Relaxed structures from a DFT study of these cases:
- N on Si's site with added H near the interface of SiO2 on Si(001)
- N on Si's site near the interface of SiO2 on Si(001)

They can include metastable forms and reference structures, such as a clean host or a free molecule. Learned potentials proposed many of the starting structures, and made any amorphous part.

A periodic cell (H7O86Si166, charge -1), relaxed in r2SCAN:
259
Lattice="12.1738 0 0 0 12.1738 0 -0.3008 0.1299 29.8115" pbc="T T T"
O 0.976 8.331 -0.001
O 5.984 6.073 0.094
Si 9.361 11.25 0.111
O 3.822 1.4 0.201
Si 2.471 8.952 0.41
Si 2.274 0.93 0.542
O 10.426 10.096 0.48
Si 4.497 5.556 0.642
Si 11.737 7.682 0.638
Si 7.117 10.57 0.63
Si 5.302 1.926 0.699
Si 11.92 3.914 0.736
Si 7.469 6.62 0.677
Si 9.571 3.291 0.895
O 9.873 0.318 0.995
Si 2.335 10.989 1.679
Si 3.53 7.343 1.827
Si 6.124 0.087 1.928
Si 7.207 8.593 1.931
Si 10.915 9.437 1.927
Si 1.127 2.438 1.952
Si 8.423 4.969 2.038
Si 12.111 5.873 1.987
Si 4.841 3.739 2.071
Si 9.668 1.397 2.216
Si 4.183 11.566 3.149
Si 5.337 8.007 3.248
Si 0.527 10.425 3.161
Si 2.937 3.142 3.311
Si 1.776 6.643 3.263
Si 9.043 9.093 3.329
Si 7.814 0.699 3.442
Si 11.586 1.783 3.447
Si 6.657 4.289 3.421
Si 10.256 5.557 3.393
Si 1.137 8.56 4.538
Si 3.556 1.225 4.567
Si 4.758 9.808 4.628
Si 10.872 3.673 4.697
Si 2.386 4.915 4.72
Si 6.017 6.184 4.659
Si 8.447 10.963 4.667
Si -0.043 12.113 4.725
Si 7.227 2.493 4.807
Si 9.645 7.345 4.763
Si 1.786 0.615 6.022
Si 5.343 1.844 6.026
Si 0.533 4.302 6.023
Si 4.218 5.534 6.045
Si 11.526 7.981 5.995
Si 2.941 9.155 5.976
Si 6.599 10.37 6.01
Si 10.264 11.556 6.049
Si 9.068 3.114 6.116
Si 7.824 6.707 6.095
Si -0.032 6.15 7.33
Si 9.666 1.234 7.39
Si 1.142 2.459 7.373
Si 4.794 3.684 7.394
Si 3.578 7.356 7.388
Si 7.212 8.56 7.401
Si 10.883 9.753 7.421
Si 2.361 10.966 7.38
Si 5.99 12.197 7.381
Si 8.552 4.953 7.511
Si 7.822 0.652 8.738
Si 11.491 1.829 8.743
Si 2.964 3.079 8.741
Si 6.639 4.294 8.739
Si 1.749 6.719 8.739
Si 4.174 11.572 8.75
Si 5.401 7.943 8.765
Si 9.028 9.165 8.769
Si 0.539 10.384 8.761
Si 10.534 5.607 8.948
H 11.842 6.039 9.922
Si 3.555 1.242 10.093
Si 7.218 2.473 10.11
Si 10.892 3.621 10.135
Si 2.355 4.893 10.108
Si 5.976 6.088 10.127
Si 1.114 8.534 10.088
Si 4.783 9.762 10.119
Si 8.431 11.012 10.103
Si -0.073 12.211 10.12
Si 9.588 7.357 10.165
Si 5.385 1.845 11.445
Si 11.466 7.918 11.45
Si 2.938 9.133 11.439
Si 1.742 0.657 11.489
Si 9.045 3.082 11.474
Si 0.554 4.265 11.47
Si 4.157 5.487 11.511
Si 7.783 6.687 11.516
Si 6.607 10.396 11.465
Si 10.257 11.622 11.466
Si 9.673 1.29 12.835
Si 4.8 3.637 12.85
Si -0.045 6.095 12.801
Si 7.174 8.551 12.803
Si 10.836 9.761 12.775
Si 2.327 10.955 12.773
Si 5.991 12.224 12.831
Si 1.19 2.484 12.9
Si 8.443 4.866 12.914
Si 3.522 7.341 12.853
Si 8.988 9.197 14.124
Si 0.493 10.332 14.102
Si 4.135 11.55 14.137
Si 7.824 0.737 14.172
Si 11.496 1.899 14.217
Si 10.354 5.512 14.19
Si 1.722 6.691 14.249
Si 5.358 7.979 14.175
Si 3.051 3.003 14.296
Si 6.576 4.224 14.277
Si 9.714 7.4 15.444
Si 8.361 11.056 15.449
Si -0.105 12.157 15.435
Si 5.972 6.161 15.494
Si 3.588 1.097 15.64
Si 10.919 3.71 15.64
Si 2.501 4.888 15.602
Si 1.046 8.544 15.563
Si 4.763 9.782 15.564
Si 7.148 2.392 15.751
Si 7.939 6.587 16.659
Si 10.273 11.435 16.732
Si 1.769 0.103 16.822
Si 2.82 9.354 16.831
Si 6.435 10.922 16.791
Si 8.887 3.552 16.892
Si 0.68 4.319 16.927
Si 11.246 8.463 16.894
Si 5.539 1.046 17.004
Si 4.301 5.571 17.022
O 8.289 5.062 17.152
O 10.726 9.956 17.276
O 2.31 10.819 17.346
O 0.402 5.777 17.605
H 4.79 4.355 17.741
H 10.024 0.145 17.903
O 7.835 7.615 17.927
O 1.267 0.763 18.228
O 1.039 3.354 18.203
O 3.061 8.426 18.181
O 6.878 10.157 18.195
O 9.232 3.1 18.436
O 11.35 7.845 18.408
Si 4.136 7.299 18.66
Si 11.713 6.343 18.843
Si 7.021 8.672 18.826
O 10.371 5.471 18.996
O 5.528 8.074 18.99
Si 1.587 2.1 19.056
Si 4.612 1.355 19.201
O 3.199 2.197 19.255
Si 9.668 4.151 19.598
O 4.337 12.03 19.812
O 3.705 6.714 20.143
O 5.623 2.146 20.199
O 0.421 6.319 20.18
O 7.831 8.81 20.218
O 8.398 4.641 20.444
O 0.793 1.992 20.467
O 10.758 3.422 20.509
H 2.138 11.013 20.584
O 6.063 5.721 20.802
Si 3.467 11.398 21.05
O 10.595 0.876 21.142
O 8.005 1.48 21.078
H 2.406 7.955 21.091
O 8.716 11.151 21.122
Si 11.539 2.205 21.191
Si 4.698 6.36 21.394
Si 6.554 2.036 21.514
Si 7.266 4.929 21.532
Si 8.123 9.702 21.534
Si 9.112 0.445 21.646
Si 0.54 6.932 21.663
O 4.211 10.106 21.682
O 1.723 8.026 21.767
O 6.729 3.522 22.134
O 11.323 7.645 22.057
O 3.347 0.356 22.207
O 5.063 7.705 22.203
O 3.998 5.248 22.334
O 6.726 9.827 22.328
O 9.204 9.043 22.519
O 5.867 1.075 22.636
O 0.779 5.667 22.645
Si 5.237 9.264 22.591
O 11.775 2.654 22.729
O 7.773 5.849 22.768
Si 4.34 1.137 23.207
O 3.904 2.686 23.172
O 9.965 4.577 23.203
Si 10.396 8.239 23.223
O 9.027 0.531 23.264
Si 3.875 4.232 23.588
Si 10.994 3.514 23.856
Si 8.951 5.657 23.862
O 9.739 7.043 24.106
Si 1.074 5.302 24.183
O 11.295 9.15 24.223
O 4.98 9.433 24.191
O 2.452 4.492 24.296
O 11.301 0.244 24.456
Si 9.847 0.933 24.588
O 4.252 0.451 24.68
O -0.099 4.326 24.744
O 5.043 4.511 24.682
O 10.087 2.523 24.75
O 1.143 6.666 25.029
O 1.701 11.995 24.958
O 4.807 7.052 25.123
O 8.384 5.116 25.265
Si 5.436 8.507 25.446
O 7.063 8.493 25.595
Si 0.224 12.163 25.603
Si 11.181 9.381 25.833
Si 3.091 12.277 25.757
O 9.068 0.436 25.889
Si 4.946 5.623 25.858
O 9.587 9.428 26.087
O -0.243 10.756 26.296
Si 1.121 7.378 26.479
O 2.264 8.524 26.495
O 0.32 1.324 26.559
O 11.867 8.139 26.634
Si 8.072 9.264 26.614
O 2.914 1.398 26.723
Si 7.75 5.078 26.745
O 6.28 5.749 26.748
O 3.315 11.005 26.723
O 3.672 5.262 26.762
O 7.452 10.751 26.803
O 4.821 8.972 26.874
O 7.458 3.555 27.179
Si 8.279 12.091 27.18
Si 3.327 9.479 27.255
Si 1.564 1.931 27.456
O 1.756 3.553 27.607
O 1.384 6.21 27.59
O 7.277 1.039 27.747
Si 2.479 5.01 27.815
O 8.735 5.88 27.754
O 8.171 8.47 28.014
Si 7.292 2.518 28.402
O 9.324 11.716 28.352
Si 8.742 7.155 28.795
O 3.023 9.382 28.84
O 1.279 1.211 28.879
H -0.156 4.282 29.137
O 5.898 2.61 29.233
H 6.033 10.492 29.194
O 8.571 2.802 29.339
O 3.167 5.157 29.273
O 10.274 7.43 29.317

A periodic cell (H7O86Si166, charge -1), relaxed in r2SCAN:
259
Lattice="12.1738 0 0 0 12.1738 0 -0.3008 0.1299 29.8115" pbc="T T T"
O 5.974 6.067 0.095
Si 9.361 11.249 0.111
O 3.814 1.393 0.202
Si 2.462 8.949 0.407
Si 2.265 0.925 0.542
O 10.425 10.094 0.475
Si 4.487 5.551 0.642
Si 11.729 7.678 0.635
Si 7.117 10.566 0.626
Si 5.291 1.922 0.7
Si 11.912 3.91 0.737
Si 7.459 6.615 0.674
Si 9.563 3.287 0.897
O 9.873 0.314 1
Si 2.326 10.983 1.68
Si 3.515 7.339 1.824
Si 6.118 0.079 1.923
Si 7.2 8.587 1.929
Si 10.91 9.434 1.923
Si 1.118 2.432 1.953
Si 8.413 4.966 2.039
Si 12.102 5.87 1.987
Si 4.822 3.735 2.074
Si 9.663 1.395 2.22
Si 4.179 11.56 3.145
Si 5.32 8.011 3.239
Si 0.517 10.419 3.162
Si 2.919 3.14 3.322
Si 1.764 6.64 3.266
Si 9.038 9.088 3.325
Si 7.806 0.689 3.436
Si 6.642 4.284 3.416
Si 10.246 5.555 3.392
Si 11.581 1.78 3.452
Si 1.122 8.555 4.542
Si 3.549 1.214 4.561
Si 5.981 6.181 4.642
Si 4.75 9.804 4.633
Si 10.877 3.678 4.698
Si 2.354 4.913 4.732
Si 8.441 10.955 4.664
Si -0.044 12.107 4.725
Si 7.205 2.481 4.796
Si 9.652 7.347 4.763
Si 1.786 0.609 6.016
Si 5.328 1.835 6.026
Si 4.195 5.524 6.048
Si 11.528 7.969 6.02
Si 2.928 9.151 5.978
Si 6.594 10.371 6.015
Si 10.257 11.551 6.041
Si 9.064 3.075 6.088
Si 0.512 4.301 6.063
Si 7.789 6.74 6.051
Si 9.652 1.21 7.395
Si 1.133 2.443 7.375
Si 4.765 3.67 7.397
Si 8.397 4.913 7.408
Si 12.089 6.132 7.401
Si 3.559 7.35 7.389
Si 7.203 8.562 7.413
Si 10.878 9.755 7.417
Si 2.355 10.963 7.381
Si 5.981 12.196 7.386
Si 7.809 0.654 8.744
Si 11.49 1.792 8.718
Si 2.94 3.071 8.75
Si 10.22 5.574 8.721
Si 6.591 4.267 8.769
Si 1.746 6.711 8.757
Si 5.388 7.936 8.772
Si 9.039 9.16 8.777
Si 0.532 10.382 8.764
Si 4.167 11.57 8.753
H 0.286 4.219 8.946
Si 11.16 3.784 9.91
Si 3.569 1.247 10.098
Si 7.272 2.481 10.139
Si 2.367 4.891 10.127
Si 5.997 6.096 10.142
Si 9.622 7.324 10.143
Si 1.131 8.539 10.095
Si 4.786 9.764 10.121
Si 8.433 11.012 10.103
Si -0.079 12.205 10.125
Si 5.409 1.852 11.441
Si 9.185 3.153 11.375
Si 1.746 0.666 11.486
Si 0.609 4.283 11.541
Si 4.178 5.495 11.518
Si 7.82 6.677 11.522
Si 11.482 7.92 11.461
Si 2.95 9.136 11.451
Si 6.612 10.397 11.467
Si 10.254 11.632 11.47
Si 6.002 0.057 12.83
Si 9.679 1.341 12.79
Si -0.028 6.107 12.84
Si 7.188 8.548 12.796
Si 10.831 9.764 12.771
Si 2.336 10.964 12.773
Si 1.198 2.478 12.927
Si 4.82 3.64 12.851
Si 8.467 4.833 12.891
Si 3.54 7.345 12.861
Si 7.846 0.757 14.149
Si 8.992 9.195 14.128
Si 0.501 10.326 14.093
Si 4.146 11.556 14.138
Si 11.489 1.897 14.215
Si 10.348 5.511 14.191
Si 5.376 7.981 14.178
Si 3.071 3.009 14.299
Si 6.598 4.227 14.274
Si 1.744 6.709 14.266
Si 9.72 7.399 15.449
Si 8.375 11.074 15.433
Si -0.1 12.153 15.426
Si 5.985 6.16 15.494
Si 3.602 1.103 15.642
Si 10.928 3.711 15.641
Si 2.513 4.892 15.608
Si 1.057 8.557 15.574
Si 4.779 9.787 15.563
Si 7.163 2.395 15.746
Si 7.946 6.586 16.665
Si 10.281 11.438 16.728
Si 1.777 0.11 16.814
Si 2.833 9.367 16.835
Si 6.453 10.928 16.783
Si 8.898 3.552 16.893
Si 0.688 4.324 16.93
Si 11.251 8.467 16.897
Si 5.555 1.048 17.004
Si 4.313 5.579 17.025
O 8.299 5.062 17.157
O 10.725 9.958 17.278
O 2.33 10.835 17.35
O 0.405 5.784 17.602
H 4.8 4.365 17.749
H 10.034 0.153 17.896
O 7.842 7.61 17.936
O 1.257 0.775 18.212
O 1.048 3.367 18.212
O 3.069 8.436 18.184
O 6.902 10.159 18.183
O 9.244 3.101 18.438
O 11.355 7.85 18.412
Si 4.145 7.309 18.66
Si 11.719 6.348 18.843
Si 7.031 8.677 18.825
O 10.378 5.474 19.001
O 5.534 8.088 18.99
Si 1.589 2.102 19.053
Si 4.619 1.352 19.199
O 3.201 2.187 19.25
Si 9.676 4.152 19.599
O 4.35 12.026 19.813
O 3.714 6.722 20.143
O 5.622 2.149 20.201
O 0.43 6.324 20.178
O 7.835 8.815 20.22
O 8.404 4.641 20.444
O 0.796 1.988 20.465
O 10.765 3.426 20.514
H 2.146 11.013 20.578
O 6.069 5.722 20.801
Si 3.474 11.396 21.047
O 10.596 0.878 21.143
O 8.005 1.479 21.076
H 2.409 7.961 21.096
O 8.721 11.151 21.129
Si 11.543 2.204 21.192
Si 4.704 6.362 21.393
Si 6.555 2.037 21.514
Si 7.271 4.929 21.53
Si 8.126 9.704 21.538
Si 9.113 0.448 21.647
Si 0.545 6.932 21.664
O 4.214 10.103 21.683
O 1.729 8.024 21.776
O 6.733 3.522 22.133
O 11.326 7.644 22.057
O 3.351 0.354 22.205
O 5.071 7.704 22.207
O 4.002 5.249 22.33
O 6.729 9.83 22.332
O 9.204 9.038 22.522
O 5.869 1.077 22.638
O 0.778 5.664 22.643
Si 5.241 9.264 22.593
O 11.78 2.65 22.731
O 7.778 5.848 22.767
Si 4.342 1.137 23.206
O 3.904 2.687 23.169
O 9.967 4.572 23.205
Si 10.398 8.235 23.224
O 9.025 0.54 23.264
Si 3.877 4.233 23.584
Si 10.998 3.511 23.857
Si 8.954 5.653 23.863
O 9.743 7.038 24.108
Si 1.075 5.302 24.18
O 11.295 9.148 24.225
O 4.98 9.433 24.192
O 2.455 4.494 24.293
O 11.296 0.237 24.458
Si 9.845 0.934 24.59
O 4.249 0.453 24.679
O -0.095 4.325 24.745
O 5.044 4.511 24.68
O 10.094 2.522 24.756
O 1.142 6.667 25.026
O 1.698 11.994 24.957
O 4.803 7.052 25.126
O 8.383 5.111 25.265
Si 5.433 8.506 25.447
O 7.06 8.491 25.596
Si 0.221 12.159 25.603
Si 11.18 9.378 25.834
Si 3.088 12.276 25.755
O 9.06 0.439 25.889
Si 4.943 5.621 25.857
O 9.586 9.426 26.089
O -0.244 10.752 26.298
Si 1.12 7.376 26.476
O 2.262 8.523 26.494
O 0.316 1.32 26.558
O 11.864 8.135 26.634
Si 8.07 9.262 26.615
O 2.91 1.395 26.724
Si 7.746 5.074 26.744
O 6.278 5.748 26.747
O 3.312 11.003 26.721
O 3.671 5.255 26.762
O 7.451 10.749 26.805
O 4.819 8.972 26.876
O 7.451 3.552 27.181
Si 8.274 12.092 27.18
Si 3.323 9.478 27.254
Si 1.559 1.927 27.456
O 1.75 3.549 27.606
O 1.382 6.207 27.586
O 7.269 1.036 27.749
Si 2.475 5.006 27.812
O 8.731 5.875 27.754
O 8.167 8.467 28.015
Si 7.283 2.515 28.404
O 9.321 11.722 28.353
Si 8.735 7.15 28.794
O 3.016 9.381 28.839
O 1.272 1.208 28.879
H -0.163 4.281 29.138
O 5.889 2.609 29.237
H 6.035 10.486 29.189
O 8.562 2.799 29.342
O 3.159 5.153 29.272
O 10.267 7.424 29.316
O 0.667 8.457 29.806

A periodic cell (H7O86Si166, net moment 1 μB), relaxed in r2SCAN:
259
Lattice="12.1738 0 0 0 12.1738 0 -0.3008 0.1299 29.8115" pbc="T T T"
O 5.974 6.067 0.098
Si 9.361 11.25 0.107
O 3.812 1.39 0.208
Si 2.464 8.948 0.401
Si 2.262 0.925 0.536
O 10.421 10.088 0.469
Si 4.486 5.55 0.636
Si 11.731 7.676 0.628
Si 7.116 10.565 0.622
Si 5.291 1.922 0.697
Si 11.909 3.908 0.729
Si 7.461 6.615 0.668
Si 9.561 3.282 0.89
O 9.879 0.302 1.013
Si 2.325 10.982 1.675
Si 3.517 7.337 1.821
Si 6.116 0.078 1.919
Si 1.116 2.434 1.947
Si 7.201 8.588 1.924
Si 10.909 9.432 1.916
Si 8.413 4.964 2.032
Si 12.102 5.868 1.98
Si 4.821 3.736 2.071
Si 9.662 1.394 2.217
Si 4.177 11.558 3.141
Si 5.323 8.01 3.235
Si 0.516 10.419 3.155
Si 2.917 3.141 3.317
Si 1.764 6.638 3.26
Si 9.038 9.091 3.32
Si 7.803 0.689 3.432
Si 11.582 1.782 3.448
Si 6.642 4.284 3.41
Si 10.247 5.555 3.384
Si 1.126 8.554 4.535
Si 3.549 1.216 4.556
Si 5.984 6.18 4.637
Si 4.75 9.802 4.628
Si 10.875 3.679 4.692
Si 2.356 4.915 4.729
Si 8.44 10.957 4.662
Si -0.046 12.108 4.718
Si 7.202 2.481 4.789
Si 9.651 7.346 4.754
Si 1.787 0.604 6.009
Si 5.327 1.835 6.022
Si 4.196 5.527 6.041
Si 7.792 6.744 6.048
Si 11.524 7.979 6.007
Si 2.928 9.152 5.973
Si 6.593 10.37 6.009
Si 10.26 11.552 6.037
Si 9.063 3.073 6.078
Si 0.51 4.303 6.058
Si 9.655 1.216 7.388
Si 1.136 2.436 7.366
Si 4.76 3.673 7.387
Si 8.398 4.906 7.399
Si 12.081 6.147 7.388
Si 3.557 7.348 7.385
Si 7.199 8.561 7.41
Si 10.878 9.757 7.415
Si 2.358 10.963 7.379
Si 5.98 12.194 7.379
Si 7.816 0.639 8.733
Si 11.491 1.798 8.725
Si 2.941 3.075 8.749
Si 10.219 5.569 8.723
Si 6.585 4.274 8.758
Si 1.741 6.713 8.757
Si 5.383 7.938 8.769
Si 9.038 9.155 8.77
Si 0.534 10.382 8.757
Si 4.169 11.57 8.75
H 0.075 4.24 9.081
Si 11.021 3.728 10.02
Si 3.569 1.247 10.095
Si 7.247 2.469 10.11
Si 2.379 4.897 10.137
Si 5.992 6.099 10.137
Si 9.627 7.325 10.147
Si 1.129 8.543 10.097
Si 4.786 9.766 10.121
Si 8.435 11.004 10.104
Si -0.068 12.205 10.127
Si 5.403 1.851 11.449
Si 1.754 0.661 11.49
Si 9.084 3.119 11.454
Si 0.605 4.279 11.538
Si 4.183 5.501 11.528
Si 7.815 6.687 11.517
Si 11.484 7.925 11.463
Si 2.951 9.137 11.451
Si 6.612 10.398 11.466
Si 10.262 11.622 11.463
Si 9.7 1.309 12.815
Si -0.029 6.112 12.837
Si 7.189 8.554 12.8
Si 10.835 9.764 12.778
Si 2.339 10.961 12.778
Si 6.003 12.228 12.832
Si 1.204 2.471 12.926
Si 4.819 3.641 12.856
Si 8.46 4.87 12.917
Si 3.539 7.35 12.866
Si 8.994 9.198 14.131
Si 0.505 10.326 14.099
Si 4.149 11.555 14.142
Si 7.841 0.758 14.157
Si 11.503 1.901 14.229
Si 10.359 5.515 14.204
Si 5.378 7.983 14.181
Si 3.071 3.012 14.306
Si 6.591 4.226 14.284
Si 1.746 6.704 14.27
Si 8.379 11.075 15.438
Si -0.094 12.151 15.433
Si 5.986 6.165 15.5
Si 9.723 7.405 15.454
Si 3.604 1.102 15.645
Si 2.516 4.893 15.616
Si 1.056 8.554 15.577
Si 4.781 9.787 15.567
Si 10.932 3.714 15.651
Si 7.164 2.394 15.755
Si 7.949 6.589 16.67
Si 10.283 11.442 16.735
Si 1.781 0.11 16.822
Si 2.836 9.363 16.838
Si 6.454 10.931 16.788
Si 8.9 3.553 16.902
Si 0.692 4.328 16.941
Si 11.254 8.467 16.905
Si 5.553 1.051 17.012
Si 4.316 5.577 17.032
O 8.298 5.062 17.148
O 10.729 9.961 17.276
O 2.331 10.832 17.346
O 0.409 5.79 17.604
H 4.805 4.355 17.74
H 10.035 0.159 17.9
O 7.848 7.615 17.935
O 1.261 0.778 18.213
O 1.048 3.365 18.215
O 3.069 8.428 18.18
O 6.909 10.161 18.18
O 9.244 3.101 18.441
O 11.353 7.849 18.415
Si 4.149 7.308 18.668
Si 7.036 8.679 18.83
Si 11.721 6.347 18.851
O 10.382 5.468 18.992
O 5.538 8.092 18.979
Si 1.591 2.102 19.062
Si 4.618 1.353 19.211
O 3.203 2.192 19.247
Si 9.68 4.152 19.607
O 4.345 12.025 19.808
O 3.719 6.721 20.145
O 5.626 2.15 20.203
O 0.432 6.325 20.182
O 7.838 8.817 20.222
O 8.407 4.645 20.443
O 0.798 1.986 20.47
O 10.773 3.425 20.513
H 2.146 11.012 20.579
O 6.071 5.722 20.801
O 10.597 0.878 21.141
O 8.006 1.478 21.072
H 2.415 7.96 21.107
O 8.724 11.151 21.128
Si 3.474 11.394 21.05
Si 11.545 2.202 21.199
Si 4.709 6.36 21.4
Si 6.56 2.037 21.518
Si 7.274 4.931 21.533
Si 8.129 9.705 21.543
Si 9.115 0.448 21.648
Si 0.547 6.933 21.671
O 4.216 10.101 21.679
O 1.73 8.025 21.78
O 6.739 3.523 22.134
O 11.327 7.644 22.058
O 3.355 0.355 22.202
O 5.075 7.705 22.206
O 4.004 5.247 22.333
O 6.73 9.832 22.332
O 9.206 9.038 22.525
O 5.871 1.076 22.639
O 0.78 5.662 22.645
Si 5.242 9.265 22.594
O 11.78 2.649 22.736
O 7.781 5.851 22.767
Si 4.344 1.137 23.208
O 3.906 2.687 23.169
O 9.969 4.572 23.205
Si 10.401 8.235 23.227
O 9.024 0.543 23.263
Si 3.878 4.231 23.588
Si 10.998 3.512 23.862
Si 8.957 5.654 23.863
O 9.746 7.038 24.111
Si 1.076 5.3 24.184
O 11.297 9.149 24.227
O 4.98 9.434 24.192
O 2.456 4.493 24.297
O 11.291 0.235 24.46
Si 9.843 0.935 24.591
O 4.248 0.451 24.68
O -0.095 4.324 24.749
O 5.045 4.51 24.683
O 10.092 2.522 24.759
O 1.142 6.666 25.028
O 1.696 11.995 24.957
O 4.804 7.052 25.127
O 8.383 5.111 25.264
Si 5.434 8.506 25.447
O 7.061 8.491 25.595
Si 0.22 12.159 25.602
Si 11.181 9.38 25.836
Si 3.087 12.276 25.755
O 9.053 0.442 25.888
Si 4.944 5.621 25.859
O 9.587 9.428 26.091
O -0.243 10.753 26.301
Si 1.118 7.376 26.477
O 2.261 8.523 26.497
O 0.313 1.321 26.558
O 11.864 8.136 26.638
Si 8.071 9.261 26.612
O 2.909 1.395 26.725
Si 7.745 5.072 26.741
O 3.311 11.005 26.724
O 3.672 5.257 26.766
O 6.278 5.747 26.751
O 7.45 10.746 26.812
O 4.82 8.973 26.876
O 7.452 3.549 27.18
Si 8.269 12.092 27.178
Si 3.324 9.479 27.251
Si 1.556 1.929 27.451
O 1.748 3.55 27.608
O 1.381 6.209 27.59
O 7.259 1.031 27.752
Si 2.473 5.007 27.809
O 8.732 5.869 27.756
O 8.168 8.466 28.014
Si 7.279 2.512 28.398
O 9.319 11.732 28.354
Si 8.737 7.148 28.786
O 3.02 9.382 28.84
O 1.269 1.212 28.878
H -0.164 4.277 29.131
O 5.888 2.612 29.239
H 6.028 10.483 29.189
O 8.557 2.789 29.343
O 3.156 5.151 29.274
O 10.267 7.419 29.317
O 0.668 8.456 29.808
